Relaxed surfaces of Ba4Hf3O12 (C2/m)

Miller indices refer to the conventional cell with roughly a = 32.5 Å, b = 4.2 Å, c = 4.2 Å, beta = 92.9°. A slab's termination, or an adsorbate's site, needn't be the most stable one. Unless it was free, the lattice is the bulk crystal's, which may come from another functional.

A (100) slab (4 Ba, 3 Hf and 12 O atoms), relaxed in r2SCAN+rVV10:
19
Lattice="4.1481 0 0 0 4.1594 0 0 0 30.5934" pbc="T T F"
O 1.177 0 7.898
Ba 4.11 2.08 8.893
O 2.102 0 9.045
Hf 1.999 0 11.149
O 4.074 0 11.066
O 1.996 2.08 11.184
O 1.985 0 13.212
Ba 4.069 2.08 13.198
Hf 1.989 0 15.297
O 4.063 0 15.297
O 1.989 2.08 15.297
O 1.993 0 17.382
Ba 4.057 2.08 17.395
Hf 1.979 0 19.445
O 1.981 2.08 19.41
O 4.052 0 19.528
O 1.876 0 21.548
Ba 4.016 2.08 21.7
O 2.801 0 22.696

A (110) slab (24 Ba, 18 Hf and 72 O atoms), relaxed in r2SCAN+rVV10 with the first 40 atoms held:
114
Lattice="8.2962 0 0 -1.0796 16.5526 0 0 0 28.1792" pbc="T T F"
Ba 0.987 9.4 12.026
Ba 5.135 9.4 12.026
O 3.078 11.693 12.317
O 7.226 11.693 12.317
Ba 0.996 13.682 12.569
Ba 5.144 13.682 12.569
O 3.069 15.769 12.833
O 7.217 15.769 12.833
Ba 2.072 1.302 13.097
Ba 6.22 1.302 13.097
O -0.009 3.292 13.349
O 4.139 3.292 13.349
Ba 2.082 5.585 13.64
Ba 6.23 5.585 13.64
O 2.324 8.169 13.967
O 6.472 8.169 13.967
O 3.24 9.299 14.11
O 7.389 9.299 14.11
O 1.004 11.312 14.365
O 5.152 11.312 14.365
Hf 3.069 11.397 14.376
Hf 7.217 11.397 14.376
O 3.066 13.439 14.634
O 7.215 13.439 14.634
O 0.994 15.507 14.896
Hf 3.069 15.507 14.896
O 5.143 15.507 14.896
Hf 7.217 15.507 14.896
O 0.002 1.023 15.158
O 4.15 1.023 15.158
Hf -0.001 3.065 15.417
Hf 4.147 3.065 15.417
O 2.065 3.15 15.428
O 6.213 3.15 15.428
O -0.172 5.163 15.682
O 3.976 5.163 15.682
O 0.744 6.293 15.826
O 4.892 6.293 15.826
Ba 0.987 8.877 16.153
Ba 5.135 8.877 16.153
Ba 1.058 10.503 8.046
O 2.824 12.4 8.248
O 7.462 12.399 8.252
Ba 5.161 14.153 8.514
Ba 0.994 14.297 8.554
O 7.13 16.312 8.701
O 3.138 16.412 8.728
Ba 6.202 1.715 9.061
Ba 2.165 1.86 9.106
O 4.079 3.825 9.272
O 0.249 4.24 9.355
Ba 2.572 5.995 9.621
O 2.148 8.706 9.596
O 7.189 9.903 9.616
Ba 6.929 6.279 9.753
O 3.044 9.822 9.955
Hf 3.085 11.941 10.213
Hf 7.2 11.953 10.199
O 0.996 11.851 10.341
O 5.134 12.103 10.26
O 7.188 8.745 10.528
O 2.997 14 10.525
O 7.287 14.012 10.536
Hf 3.083 16.032 10.739
Hf 7.221 16.047 10.713
O 1.005 16.18 10.738
O 5.152 16.038 10.783
O -0.02 1.613 10.928
O 4.258 1.565 11.048
O 4.844 6.753 11.122
O 6.291 3.76 11.249
Hf 0.091 3.609 11.274
Hf 4.251 3.583 11.278
O 0.845 6.678 11.321
O 2.143 3.622 11.373
O 4.06 5.713 11.8
O -0.065 5.717 11.946
O 3.17 11.058 16.415
O 7.123 11.069 16.412
Ba 5.14 13.125 16.772
Ba 0.991 13.161 16.751
O 3.064 15.208 16.973
O 7.216 15.205 16.973
Ba 2.066 0.745 17.293
Ba 6.223 0.721 17.3
O -0.023 2.702 17.471
O 4.164 2.694 17.473
Ba 6.231 4.9 17.832
Ba 2.018 5.167 18.053
O 7.073 8.684 18.113
O 3.131 8.675 18.151
O 0.989 10.891 18.166
Hf 3.038 10.905 18.417
Hf 7.235 10.906 18.41
O 5.134 10.737 18.538
O 3.071 12.902 18.716
O 7.201 12.902 18.719
Hf 3.063 14.971 18.92
Hf 7.215 14.974 18.922
O 0.991 14.936 18.986
O 5.137 14.952 18.984
O 0.009 0.45 19.198
O 4.127 0.45 19.204
O -0.18 5.889 19.251
O 4.224 5.898 19.294
Hf -0.005 2.491 19.428
Hf 4.144 2.475 19.419
O 2.072 2.493 19.548
O 7.429 9.136 19.488
O 2.856 9.153 19.538
O 6.214 2.43 19.551
O -0.039 4.494 19.63
O 4.2 4.505 19.654
Ba 5.145 8.149 19.924

A (20-1) slab (24 Ba, 18 Hf and 72 O atoms), relaxed in r2SCAN+rVV10 with the first 40 atoms held:
114
Lattice="8.3187 0 0 2.0797 16.7057 0 0 0 28.0325" pbc="T T F"
Ba 4.159 14.258 11.978
Ba 8.319 14.258 11.978
O 2.08 16.325 12.365
O 6.239 16.325 12.365
Ba 2.08 1.686 12.753
Ba 6.239 1.686 12.753
O 2.08 9.824 13.086
O 6.239 9.824 13.086
O 4.159 3.774 13.151
O 8.319 3.774 13.151
Ba 2.08 5.931 13.537
Ba 6.239 5.931 13.537
Hf 2.08 11.872 13.643
O 4.159 11.907 13.64
Hf 6.239 11.872 13.643
O 8.319 11.907 13.64
O 2.08 8.536 13.777
O 6.239 8.536 13.777
O 2.08 13.894 14.023
O 6.239 13.894 14.023
Hf 2.08 15.944 14.404
O 4.159 15.944 14.404
Hf 6.239 15.944 14.404
O 8.319 15.944 14.404
O 4.159 1.288 14.785
O 8.319 1.288 14.785
O 4.159 6.646 15.031
O 8.319 6.646 15.031
O 2.08 3.275 15.168
Hf 4.159 3.31 15.166
O 6.239 3.275 15.168
Hf 8.319 3.31 15.166
Ba 4.159 9.251 15.271
Ba 8.319 9.251 15.271
O 4.159 5.358 15.723
O 8.319 5.358 15.723
O 2.08 11.408 15.657
O 6.239 11.408 15.657
Ba 4.159 13.496 16.055
Ba 8.319 13.496 16.055
Ba 4.162 15.289 8.079
O 0.26 0.531 8.353
O 3.9 0.532 8.354
Ba 2.08 2.384 8.779
Ba 6.239 2.362 8.761
O 4.185 4.515 9.08
O 8.294 4.517 9.08
Ba 2.074 6.392 9.149
O 4.163 12.762 9.217
O 2.132 10.55 9.334
O 6.184 10.534 9.407
O 2.088 9.113 9.455
O 8.317 12.573 9.54
Ba 6.236 6.482 9.614
O 6.23 9.104 9.588
Hf 2.069 12.547 9.665
Hf 6.249 12.546 9.678
O 2.115 14.594 9.875
O 6.206 14.596 9.872
O 6.24 0.18 10.349
Hf 6.263 16.67 10.252
Hf 10.376 16.671 10.252
O 4.16 16.584 10.414
O 4.035 2.043 10.746
O 8.444 2.044 10.744
O 3.88 7.179 10.737
O 8.58 7.201 10.729
Hf 4.151 4.055 11.045
Hf 8.326 4.057 11.046
Ba 8.353 9.828 11.048
O 6.239 3.925 11.054
O 2.08 4.313 11.094
Ba 4.121 9.774 11.112
O 4.459 6.153 11.607
O 8.023 6.158 11.597
O 2.147 12.281 11.582
O 6.174 12.316 11.595
O 2.014 15.53 16.478
O 6.305 15.531 16.478
Ba 2.08 0.968 16.889
Ba 6.239 0.977 16.867
O 1.85 9.034 17.13
O 6.469 9.034 17.132
O 4.157 2.923 17.212
O 8.321 2.878 17.196
O 8.319 11.239 17.62
O 4.159 10.837 17.681
Ba 2.133 5.314 17.779
Ba 6.186 5.307 17.784
Hf 2.121 11.125 17.782
Hf 6.198 11.125 17.781
O 2.414 7.974 17.978
O 5.909 7.971 17.979
O 2.071 13.167 18.168
O 6.247 13.168 18.167
Hf 2.092 15.247 18.402
Hf 6.226 15.249 18.402
O 4.16 15.21 18.469
O 8.287 0.546 18.778
O 4.19 0.553 18.773
O 8.318 15.021 18.773
Hf 4.162 2.596 19.138
Hf 8.317 2.591 19.121
Ba 8.319 8.58 19.06
O 8.318 6.018 19.224
O 2.08 2.513 19.272
O 6.239 2.552 19.27
O 8.333 4.596 19.434
O 4.16 6.035 19.368
O 4.146 4.595 19.514
Ba 4.161 8.828 19.639
O 1.841 10.509 19.648
O 6.478 10.51 19.648
Ba 8.318 12.406 19.961

A (001) slab (12 Ba, 9 Hf and 36 O atoms), relaxed in r2SCAN+rVV10 with the first 19 atoms held:
57
Lattice="4.1594 0 0 2.0797 16.4569 0 0 0 27.2605" pbc="T T F"
O 2.08 4.645 12.05
Hf 4.159 4.678 12.039
O 4.159 6.8 12.071
O 4.159 2.625 12.171
O 2.08 0.544 12.31
Hf 4.159 0.544 12.31
O 2.08 14.921 12.449
O 2.08 10.746 12.549
Hf 2.08 12.867 12.581
O 4.159 12.901 12.571
O 2.08 9.669 13.538
Ba 2.08 7.086 13.951
O 4.159 4.901 14.112
Ba 2.08 2.779 14.244
O 4.159 0.68 14.38
Ba 4.159 15.039 14.516
O 2.08 12.917 14.648
Ba 4.159 10.732 14.809
O 4.159 8.148 15.221
O 2.08 10.582 7.598
O 4.16 6.287 7.752
O 2.08 4.293 7.938
Hf 4.159 4.336 8.014
O 4.159 2.196 8.087
O 2.08 0.104 8.203
Hf 4.16 0.199 8.263
O 2.08 14.485 8.377
Hf 2.079 12.499 8.568
O 4.16 12.343 8.689
O 2.08 10.171 8.937
Ba 2.08 7.008 8.985
Ba 2.08 2.477 10.043
O 4.159 4.465 9.975
O 4.159 0.309 10.222
Ba 4.159 14.734 10.306
O 2.08 12.551 10.563
Ba 4.159 10.501 10.729
O 4.161 7.672 10.928
O 2.079 4.925 16.18
Hf 4.159 4.985 16.246
O 4.158 2.898 16.291
O 4.159 7.138 16.256
O 2.079 0.791 16.477
Hf 4.159 0.859 16.5
O 2.082 10.976 16.609
O 2.079 15.192 16.597
O 4.157 13.126 16.702
Hf 2.078 13.176 16.767
O 2.063 10.026 17.669
O 4.159 4.939 18.247
Ba 2.079 3.162 18.3
Ba 2.068 7.462 18.317
O 4.159 0.859 18.529
Ba 4.158 15.417 18.543
O 2.076 13.108 18.761
Ba 4.146 11.142 18.913
O 4.149 8.67 19.252

A (001) slab (12 Ba, 9 Hf and 36 O atoms), relaxed in r2SCAN+rVV10 with the first 19 atoms held:
57
Lattice="4.1594 0 0 2.0797 16.4569 0 0 0 27.2605" pbc="T T F"
O 2.08 4.645 12.05
Hf 4.159 4.678 12.039
O 4.159 6.8 12.071
O 4.159 2.625 12.171
O 2.08 0.544 12.31
Hf 4.159 0.544 12.31
O 2.08 14.921 12.449
O 2.08 10.746 12.549
Hf 2.08 12.867 12.581
O 4.159 12.901 12.571
O 2.08 9.669 13.538
Ba 2.08 7.086 13.951
O 4.159 4.901 14.112
Ba 2.08 2.779 14.244
O 4.159 0.68 14.38
Ba 4.159 15.039 14.516
O 2.08 12.917 14.648
Ba 4.159 10.732 14.809
O 4.159 8.148 15.221
O 2.08 10.592 7.581
O 4.161 6.29 7.755
O 2.08 4.3 7.947
Hf 4.16 4.339 8.013
O 4.16 2.199 8.084
O 2.08 0.11 8.204
Hf 4.16 0.203 8.263
O 2.08 14.491 8.378
Hf 2.08 12.504 8.564
O 4.159 12.354 8.685
O 2.08 10.179 8.917
Ba 2.081 6.995 8.975
Ba 2.08 2.479 10.044
O 4.159 4.469 9.975
O 4.159 0.313 10.22
Ba 4.16 14.738 10.309
O 2.079 12.545 10.561
Ba 4.16 10.513 10.726
O 4.168 7.693 10.952
O 2.027 4.931 16.173
Hf 4.107 4.97 16.246
O 3.951 7.135 16.219
O 4.113 2.894 16.283
O 2.059 0.791 16.475
Hf 4.139 0.849 16.503
O 2.055 15.183 16.562
O 2.277 10.977 16.687
O 4.122 13.081 16.7
Hf 2.013 13.169 16.762
O 1.445 10.181 17.532
O 4.149 4.924 18.242
Ba 2.042 3.164 18.306
Ba 1.699 7.566 18.277
O 4.145 0.851 18.526
Ba 4.134 15.392 18.55
O 1.997 13.218 18.768
Ba 3.739 11.132 18.975
O 3.779 8.706 19.212

A (110) slab (12 Ba, 9 Hf and 36 O atoms), relaxed in r2SCAN+rVV10 with the first 21 atoms held:
57
Lattice="4.1481 0 0 -1.0796 16.5526 0 0 0 28.0361" pbc="T T F"
O 2.324 8.169 11.883
O 3.24 9.299 12.026
O 1.004 11.312 12.281
Hf 3.069 11.397 12.292
O 3.066 13.439 12.551
O 0.994 15.507 12.813
Hf 3.069 15.507 12.813
O 0.002 1.023 13.075
Hf -0.001 3.065 13.333
O 2.065 3.15 13.344
O -0.172 5.163 13.599
O 0.744 6.293 13.742
Ba 0.987 8.877 14.069
O 3.078 11.17 14.36
Ba 0.996 13.16 14.612
O 3.069 15.246 14.876
Ba 2.072 0.78 15.14
O -0.009 2.77 15.392
Ba 2.082 5.063 15.682
O 2.324 7.647 16.01
O 3.24 8.777 16.153
O 0.978 11.938 8.188
O 3.033 9.904 8.299
Hf 3.052 11.87 8.307
O 0.053 5.512 8.368
O 3.062 14.034 8.478
O 0.997 16.107 8.727
Hf 3.07 16.021 8.772
O 0.013 1.604 8.986
Hf 0.02 3.569 9.294
O 2.097 3.707 9.398
Ba 0.956 9.328 9.639
O 0.072 5.87 9.703
O 3.067 11.819 10.268
Ba 0.99 13.707 10.413
O 3.07 15.828 10.728
Ba 2.081 1.296 10.933
O 0.007 3.408 11.291
Ba 2.127 5.509 11.552
O 0.993 10.801 16.418
Hf 3.053 10.893 16.506
O 3.07 12.945 16.654
O 1.008 15.03 16.964
Hf 3.083 14.977 17.004
O 0.039 0.52 17.226
O 2.131 2.628 17.428
O -0.059 4.735 17.386
Hf 0.086 2.528 17.491
O 0.859 5.498 18.204
Ba 0.772 8.255 18.424
O 3.086 10.862 18.504
Ba 0.996 12.615 18.69
O 3.076 14.802 19.019
Ba 2.129 0.28 19.168
O 0.033 2.397 19.487
O 2.826 7.21 19.507
Ba 2.788 4.779 19.668

A (22-1) slab (24 Ba, 18 Hf and 72 O atoms), relaxed in r2SCAN+rVV10 with the first 45 atoms held:
114
Lattice="9.2804 0 0 -1.8972 16.4789 0 0 0 28.0744" pbc="T T F"
O 7.402 11.877 11.827
O 1.71 5.919 11.857
Ba 2.755 13.996 12.008
O 7.393 16.091 12.185
Ba 4.649 1.708 12.361
O 0.002 3.826 12.542
O 5.693 9.784 12.512
Ba 4.657 6.01 12.717
O 4.874 8.615 12.826
O 0.907 11.919 12.764
Hf 5.54 11.885 12.765
O 5.537 13.936 12.938
O 0.899 16.013 13.111
Hf 5.539 16.013 13.111
O 7.438 1.612 13.284
O 8.102 6.933 13.396
O 2.788 3.629 13.458
Hf 7.436 3.663 13.457
Ba -0.962 9.538 13.505
O 7.283 5.764 13.71
O 3.694 11.722 13.68
Ba -0.953 13.84 13.861
O 3.685 15.936 14.037
Ba 0.941 1.552 14.213
O 5.574 3.671 14.394
O 1.985 9.629 14.364
Ba 0.949 5.855 14.569
Hf 1.832 11.73 14.617
O 6.48 11.764 14.616
O 1.166 8.46 14.679
O 1.829 13.78 14.79
Hf 1.831 15.858 14.963
O 6.471 15.858 14.963
O 3.73 1.457 15.137
O 4.394 6.778 15.248
Hf 3.728 3.508 15.31
O 8.36 3.473 15.311
Ba 4.61 9.383 15.358
O -0.015 11.567 15.533
O 3.575 5.609 15.563
Ba 4.619 13.685 15.714
O -0.023 15.781 15.89
Ba 6.513 1.397 16.066
O 1.866 3.516 16.247
O 7.557 9.474 16.217
O 4.354 4.178 8.125
O 4.737 10.869 8.143
Ba 2.675 2.334 8.669
O 3.978 14.261 8.836
Ba 3.516 6.324 8.859
O 7.489 3.975 9.011
O 3.809 10.12 9.071
Hf 3.651 12.25 9.223
O 5.56 1.655 9.258
O 6.041 7.141 9.454
Hf 3.565 16.184 9.508
O -1.176 16.412 9.528
Hf 5.672 3.795 9.577
O -0.481 10.564 9.574
O 1.133 3.953 9.74
Ba 6.386 9.632 9.926
O 1.923 12.135 10.109
O 5.66 5.949 10.232
Ba 6.615 14.309 10.208
O 1.852 16.097 10.294
Ba 8.492 2.013 10.399
Ba 8.406 5.748 10.594
O 3.816 3.836 10.797
O -0.156 9.813 10.83
O 4.737 12.227 10.799
Hf 0.024 12.021 11.006
O -0.163 14.019 11.006
O 2.447 6.984 11.143
O 4.659 16.064 11.09
Hf -0.1 16.185 11.176
O 1.941 1.743 11.391
O 6.499 3.661 11.6
Hf 1.948 3.822 11.578
Ba 2.642 9.58 11.764
O 2.786 11.602 16.373
Ba 6.585 5.765 16.47
Hf 7.375 11.61 16.531
O 7.278 13.636 16.605
O 6.79 8.298 16.66
O 2.828 15.813 16.775
Hf 7.398 15.709 16.945
O 0.167 1.372 17.053
Hf 0 3.363 17.082
O 4.597 3.35 17.191
O 0.141 5.591 17.182
O 5.486 11.292 17.159
Ba 0.988 9.665 17.455
O 5.537 15.755 17.741
O 7.388 3.38 17.902
O 3.862 9.347 17.913
Ba 0.869 13.455 18.005
Ba 2.922 5.748 18.199
Ba 2.654 0.812 18.262
O 3.035 8.193 18.279
O -1.219 11.445 18.398
Hf 3.739 11.511 18.446
O 3.949 13.577 18.409
O 0.472 4.876 18.453
O -0.97 15.337 18.622
Hf 3.622 15.605 18.559
Hf 5.669 3.198 18.793
O 5.483 1.24 18.947
O 5.502 5.368 19.01
O 1.906 11.341 19.032
Ba 6.32 9.436 19.059
Ba 6.532 13.367 19.401
O 1.917 15.42 19.422
O 4.625 4.559 19.929
O 5.062 11.319 19.905

A (11-2) slab (24 Ba, 18 Hf and 72 O atoms), relaxed in r2SCAN+rVV10 with the first 40 atoms held:
114
Lattice="9.2956 0 0 -2.3429 16.4215 0 0 0 26.3925" pbc="T T F"
O -0.415 10.155 11.068
O 2.183 7.387 11.612
Ba 2.291 9.991 11.835
Ba 4.637 2.092 11.86
O -0.014 4.098 11.858
Ba 4.641 6.409 11.879
O 6.947 12.302 11.856
Ba 2.296 14.308 11.854
O 6.943 16.411 11.857
O 4.749 9.013 12.102
O 7.348 6.245 12.646
O 7.425 2.072 12.792
Hf 7.424 4.13 12.794
O 2.772 4.216 12.786
O 0.438 12.18 12.783
Hf 5.082 12.266 12.776
O 5.081 14.324 12.778
O 0.434 16.409 12.785
Hf 5.081 16.409 12.785
O 5.158 10.15 12.924
O 7.757 7.382 13.468
Ba 0.915 2.088 13.716
O 5.559 4.094 13.714
Ba 0.919 6.405 13.735
Ba 7.865 9.987 13.691
O 3.224 12.298 13.712
Ba -1.427 14.304 13.71
O 3.22 16.406 13.713
O 1.027 9.009 13.958
O 3.625 6.241 14.502
O 3.703 2.068 14.648
O 8.346 4.212 14.642
O 6.011 12.175 14.64
Hf 1.36 12.261 14.632
O 1.358 14.319 14.634
Hf 1.359 16.404 14.641
O 6.007 16.404 14.641
Hf 3.702 4.126 14.65
O 1.436 10.146 14.78
O 4.034 7.378 15.324
O 0.527 7.699 8.06
O 7.236 4.304 8.249
O 7.379 0.007 8.301
Ba 0.204 10.039 8.325
O 4.939 12.103 8.269
Ba 2.653 2.109 8.387
Ba 2.623 6.68 8.355
Ba 0.333 14.35 8.399
O 3.538 9.113 8.848
O 3.015 14.362 8.93
O 5.335 2.071 8.97
O -1.265 16.418 9.025
O 0.988 4.021 9.079
O 2.707 10.274 9.058
O -1.312 12.348 9.055
Hf 5.679 0.009 9.171
Hf 5.621 4.102 9.213
O 5.113 6.235 9.232
Hf 3.295 12.339 9.18
Ba 8.426 2.127 9.514
O 5.984 7.33 9.5
Ba 6.108 14.328 9.487
Ba -0.87 6.271 9.615
O 3.603 4.168 9.792
Ba 5.811 10.076 9.802
O 1.313 16.406 9.84
O 1.299 12.302 9.857
O -1.118 9.107 10.334
O 1.712 6.264 10.825
Hf 1.795 0.004 10.927
Hf 1.791 4.129 10.906
Hf -0.557 12.299 10.904
O -0.426 14.346 10.937
O 1.95 2.076 10.95
O 6.38 4.132 10.995
O 4.061 12.188 10.974
O 4.026 16.41 10.982
Ba 6.642 2.056 15.436
O -0.511 12.221 15.442
Ba 4.293 14.305 15.436
O 1.832 4.192 15.484
O -0.507 16.417 15.472
Ba 6.562 6.324 15.563
Ba 4.226 10.015 15.585
O 6.584 8.936 15.81
O -0.093 6.335 16.332
O 0.004 2.07 16.413
O 6.984 14.304 16.386
O 7.071 10.079 16.516
Hf 0.043 4.088 16.628
O 4.62 4.061 16.559
Hf 6.996 12.273 16.585
O 2.225 12.384 16.562
Hf -2.268 16.386 16.605
O 2.263 16.353 16.591
O 0.539 7.377 17.013
O 5.034 12.274 17.334
O 5.026 16.377 17.334
O 7.392 4.222 17.389
Ba 0.347 10.091 17.486
Ba 2.569 2.037 17.598
Ba 0.23 14.268 17.564
Ba 2.854 6.062 17.7
O 1.242 4.191 18.138
O -1.083 12.13 18.089
O -1.092 16.384 18.149
Hf 5.663 3.803 18.224
O 3.055 10.247 18.174
Hf 3.295 12.381 18.174
Hf 3.339 16.327 18.181
O 5.273 1.821 18.683
O 2.97 14.371 18.654
O 4.805 5.182 19.119
O 2.244 10.971 19.215

A (221) slab (24 Ba, 18 Hf and 72 O atoms), relaxed in r2SCAN+rVV10 with the first 41 atoms held:
114
Lattice="9.2804 0 0 -0.033 16.5877 0 0 0 26.7302" pbc="T T F"
O 1.985 10.907 11.468
O 0.01 0.656 11.581
O 7.283 6.994 11.694
O 2.788 4.856 11.925
Hf 7.436 4.889 11.916
Ba 4.619 15.162 11.877
O 1.166 9.837 12.036
O 7.438 2.852 12.206
O -0.015 13.057 12.174
O 2.796 0.788 12.501
Hf 7.436 0.788 12.501
Ba 0.949 7.274 12.511
Ba 4.61 10.889 12.491
O 5.574 5.106 12.828
O 7.402 15.311 12.797
O 4.394 8.326 12.967
Ba 0.941 3.001 13.125
O 2.772 13.307 13.077
Hf 7.404 13.274 13.086
O 7.557 11.17 13.309
O 5.582 0.919 13.421
O 3.575 7.256 13.534
Ba 0.911 15.425 13.718
O 8.36 5.118 13.765
Hf 3.728 5.152 13.757
O 6.738 10.1 13.876
O 3.73 3.114 14.046
O 5.558 13.32 14.015
Hf 3.728 1.05 14.342
O 8.369 1.05 14.342
Ba 0.902 11.152 14.332
Ba 6.522 7.537 14.352
O 3.694 15.574 14.637
O 1.866 5.369 14.669
O 0.686 8.588 14.807
Hf 3.696 13.537 14.927
O 8.344 13.57 14.918
Ba 6.513 3.264 14.966
O 3.849 11.432 15.149
O 1.874 1.182 15.262
O 9.147 7.519 15.375
O 6.383 5.382 7.297
O 7.337 16.53 8.06
O 0.628 4.425 8.426
Ba 2.652 14.771 8.379
O 5.718 2.259 8.499
Hf 5.459 4.239 8.46
Ba 8.383 6.423 8.525
Ba 8.699 2.106 8.709
O 1.672 7.753 8.786
O 7.337 12.396 8.783
O 1.014 0.015 8.864
Hf 5.701 0.252 8.94
O 0.632 8.73 9
Ba 2.607 10.472 8.955
O 5.269 14.705 9
O 3.699 4.744 9.19
O 1.124 12.834 9.32
Hf 5.628 12.764 9.55
O 5.536 10.594 9.596
Ba 8.41 14.76 9.599
O 3.728 0.326 9.74
Hf 1.772 4.601 9.968
O 1.901 6.965 10.009
O 6.479 4.716 10.077
O 4.599 9.632 10.2
O 3.658 12.651 10.278
O 1.812 2.616 10.411
Ba 8.278 10.528 10.363
O 7.339 7.894 10.537
Hf 1.842 0.552 10.581
O 6.412 0.427 10.745
Ba 4.743 7.018 10.675
O 1.925 15.046 11.015
O 0.04 4.98 11.136
Hf 1.796 13.037 11.19
Ba 4.543 2.691 11.282
O 6.345 13.059 11.341
Ba 6.605 15.638 15.379
O 4.761 5.265 15.608
Hf 0.009 5.408 15.579
O 1.836 13.513 15.812
O 9.191 3.374 15.865
Ba 6.374 11.378 16.11
Hf 0.091 1.277 16.193
O 4.6 1.428 16.312
O 3.803 10.541 16.323
Ba 2.872 7.901 16.368
O 0.035 15.818 16.432
O 7.452 5.623 16.675
O 6.498 8.716 16.722
O 4.558 13.979 16.841
Ba 2.676 3.741 16.884
O 9.143 11.497 16.873
Hf -0.002 13.805 16.867
O 7.416 1.434 17.129
O 5.565 7.747 17.325
Hf 5.461 5.616 17.387
O 0.752 5.578 17.476
Ba 2.511 15.994 17.55
O 7.35 13.852 17.656
O 1.21 9.75 17.817
Hf 5.68 1.57 17.881
O 1.018 1.836 17.905
Ba 8.568 7.956 17.877
O 5.705 3.59 18.137
O 3.726 5.939 18.086
O 0.163 10.702 18.084
Ba 2.739 12.027 18.293
O 1.173 14.009 18.405
Hf 5.624 14.345 18.448
Ba 8.642 3.72 18.452
O 5.216 16.376 18.709
O 4.801 13.061 19.511

A (010) slab (20 Ba, 15 Hf and 60 O atoms), relaxed in r2SCAN+rVV10 with the first 19 atoms held:
95
Lattice="4.1481 0 0 1.9889 32.8429 0 0 0 24.1187" pbc="T T F"
Hf 0 0 12.059
O 2.074 0 12.059
O 4.15 2.085 12.059
Hf 4.147 4.143 12.059
O 2.065 4.229 12.059
O 3.976 6.258 12.059
O 0.744 7.397 12.059
Ba 0.987 10.002 12.059
O 3.078 12.313 12.059
Ba 0.996 14.319 12.059
O 3.069 16.421 12.059
Ba 5.141 18.524 12.059
O 3.059 20.53 12.059
Ba 5.15 22.841 12.059
O 5.393 25.446 12.059
O 2.161 26.585 12.059
O 4.072 28.614 12.059
Hf 1.99 28.7 12.059
O 1.987 30.758 12.059
O 2.074 0 7.947
O 2.106 4.096 7.897
O 3.023 12.242 7.946
O 3.069 16.421 7.896
O 3.114 20.601 7.946
O 4.031 28.747 7.897
Hf 0 0 8.017
O 4.167 2.056 7.976
Hf 4.175 4.077 8.029
O 4.199 6.11 7.992
Ba 4.426 9.979 8.015
Ba 0.942 14.305 8.005
Ba 5.195 18.538 8.005
Ba 1.711 22.864 8.015
O 1.938 26.733 7.992
Hf 1.962 28.766 8.029
O 1.97 30.787 7.976
O 4.304 7.513 8.25
O 1.833 25.33 8.25
O 2.186 9.343 9.506
O 3.951 23.5 9.506
Ba 2.168 6.538 9.795
Ba 3.969 26.305 9.795
Ba 2.083 2.091 9.931
Hf 3.069 16.421 9.933
Ba 4.054 30.752 9.931
O 0 0 9.981
O 4.157 4.07 9.985
O 0.928 12.247 10.002
Hf 2.968 12.304 9.974
O 3.033 14.342 9.956
O 0.994 16.421 9.956
O 3.104 18.5 9.956
Hf 3.169 20.539 9.974
O 5.209 20.596 10.002
O 1.98 28.773 9.985
O 3.136 10.145 10.279
O 3.001 22.697 10.279
O 3.136 10.145 13.839
O 3.001 22.697 13.839
O 0 0 14.138
O 4.157 4.07 14.134
O 0.928 12.247 14.117
Hf 2.968 12.304 14.145
Hf 3.169 20.539 14.145
O 5.209 20.596 14.117
O 1.98 28.773 14.134
Ba 2.083 2.091 14.188
O 3.033 14.342 14.162
O 0.994 16.421 14.163
Hf 3.069 16.421 14.186
O 3.104 18.5 14.162
Ba 4.054 30.752 14.188
Ba 2.168 6.538 14.323
Ba 3.969 26.305 14.323
O 2.186 9.343 14.613
O 3.951 23.5 14.613
O 4.304 7.513 15.869
O 1.833 25.33 15.869
Hf 0 0 16.101
O 4.167 2.056 16.143
Hf 4.175 4.077 16.09
O 4.199 6.11 16.127
Ba 4.426 9.979 16.104
Ba 0.942 14.305 16.113
Ba 5.195 18.538 16.113
Ba 1.711 22.864 16.104
O 1.938 26.733 16.127
Hf 1.962 28.766 16.09
O 1.97 30.787 16.143
O 2.074 0 16.171
O 2.106 4.096 16.222
O 3.023 12.242 16.172
O 3.069 16.421 16.223
O 3.114 20.601 16.172
O 4.031 28.747 16.222
